Relaxed structures: V3As2Se3

One point defect at a time was put into V3As2Se3: As vacancy; V-on-As antisite. The perfect cell has 24 atoms. Its lattice was held, and the atoms relaxed.

V3As2Se3 (P31m), spin-polarized, relaxed in PBEsol (Quantum ESPRESSO):
{"group": "P31m", "cell": {"a": 7.016, "c": 3.205}, "sites": [["As", "2b", "1/3", "2/3", 0.9998], ["Se", "3c", 0, 0.7409, 0.5004], ["V", "3c", 0, 0.3964, 0.4997]]}

A neutral V-on-As antisite in V3As2Se3 (P31m), 24-atom cell, spin-polarized, relaxed in PBEsol (Quantum ESPRESSO) (doubtful):
{"group": "R3", "cell": {"a": 12.152, "c": 9.614}, "sites": [["As", "3a", 0, 0, 0.3197], ["As", "3a", 0, 0, 0.6245], ["As", "9b", 0.0022, 0.3209, 0.6687], ["Se", "9b", 0.0614, 0.8265, 0.4971], ["Se", "9b", 0.0674, 0.868, 0.8508], ["Se", "9b", 0.0713, 0.8512, 0.1491], ["V", "3a", 0, 0, 0.0385], ["V", "9b", 0.1745, 0.4266, 0.5087], ["V", "9b", 0.1787, 0.451, 0.1458], ["V", "9b", 0.1795, 0.4347, 0.8523]]}
